Relaxed structures: Sn(100) on PbF2(110) (fluorite structure)

The metal film is strained to fit the substrate, and the learned potential PET-MAD placed it. DFT then relaxed the substrate's upper half and the film's two nearest planes, with the rest of the film rigid.

The strained film alone (32 Sn atoms), relaxed in r2SCAN+rVV10:
32
Lattice="0 5.8907 0 -12.4961 0 0 0 0 29.2125" pbc="T T F"
Sn -11.517 1.087 14.742
Sn -8.424 1.088 14.747
Sn -5.224 4.027 14.816
Sn -5.316 1.083 14.874
Sn -2.158 1.082 14.885
Sn -8.336 4.03 14.932
Sn -2.116 4.026 14.871
Sn -11.464 4.028 14.968
Sn -10.131 1.086 17.479
Sn -7.001 1.082 17.528
Sn -3.853 1.082 17.622
Sn -0.733 1.083 17.579
Sn -6.605 4.027 17.572
Sn -3.501 4.028 17.59
Sn -9.762 4.031 17.684
Sn -0.406 4.028 17.667
Sn -11.056 1.086 20.553
Sn -7.932 1.086 20.553
Sn -4.808 1.086 20.553
Sn -1.684 1.086 20.553
Sn -11.838 4.031 20.553
Sn -8.713 4.031 20.553
Sn -5.589 4.031 20.553
Sn -2.465 4.031 20.553
Sn -10.275 1.086 23.486
Sn -7.152 1.086 23.486
Sn -4.027 1.086 23.486
Sn -0.903 1.086 23.486
Sn -9.494 4.031 23.486
Sn -6.37 4.031 23.486
Sn -3.246 4.031 23.486
Sn -0.122 4.031 23.486

The substrate's slab alone (24 F and 12 Pb atoms), relaxed in r2SCAN+rVV10:
36
Lattice="0 5.8907 0 -12.4961 0 0 0 0 29.2125" pbc="T T F"
F -10.414 4.521 5.549
F -6.249 4.521 5.549
F -2.083 4.521 5.549
Pb -12.489 5.89 5.5
Pb -8.324 5.89 5.5
Pb -4.159 5.89 5.5
F -10.414 1.367 5.55
F -6.249 1.367 5.55
F -2.083 1.367 5.55
F -8.331 1.473 7.384
F -4.165 1.473 7.384
F 0 1.473 7.384
Pb -10.413 2.945 7.384
Pb -6.248 2.945 7.384
Pb -2.083 2.945 7.384
F -8.331 4.418 7.384
F -4.165 4.418 7.384
F 0 4.418 7.384
Pb -8.329 0.001 9.682
Pb -4.164 0.001 9.682
Pb 0.001 0.001 9.682
F -10.412 1.528 9.676
F -6.246 1.528 9.676
F -2.081 1.528 9.676
F -10.412 4.365 9.675
F -6.246 4.365 9.675
F -2.081 4.365 9.675
F -12.494 1.55 11.473
F -8.328 1.55 11.473
F -4.163 1.55 11.473
Pb -10.411 2.946 11.528
Pb -6.246 2.946 11.528
Pb -2.08 2.946 11.528
F -12.494 4.342 11.472
F -8.328 4.342 11.472
F -4.163 4.342 11.472

The strained film alone (32 Sn atoms), relaxed in r2SCAN+rVV10:
32
Lattice="0 5.8907 0 -12.4961 0 0 0 0 29.2125" pbc="T T F"
Sn -11.606 0.81 13.643
Sn -8.482 0.81 13.643
Sn -5.358 0.81 13.643
Sn -2.234 0.81 13.643
Sn -11.637 3.756 13.601
Sn -8.513 3.756 13.601
Sn -5.389 3.756 13.601
Sn -2.265 3.756 13.601
Sn -10.185 0.809 16.375
Sn -7.061 0.809 16.375
Sn -3.937 0.809 16.375
Sn -0.813 0.809 16.375
Sn -9.811 3.754 16.364
Sn -6.686 3.754 16.364
Sn -3.562 3.754 16.364
Sn -0.439 3.754 16.364
Sn -11.181 0.807 19.337
Sn -8.057 0.807 19.337
Sn -4.933 0.807 19.337
Sn -1.809 0.807 19.337
Sn -11.962 3.752 19.337
Sn -8.838 3.752 19.337
Sn -5.714 3.752 19.337
Sn -2.59 3.752 19.337
Sn -10.4 0.807 22.271
Sn -7.276 0.807 22.271
Sn -4.152 0.807 22.271
Sn -1.028 0.807 22.271
Sn -9.619 3.752 22.271
Sn -6.495 3.752 22.271
Sn -3.371 3.752 22.271
Sn -0.247 3.752 22.271
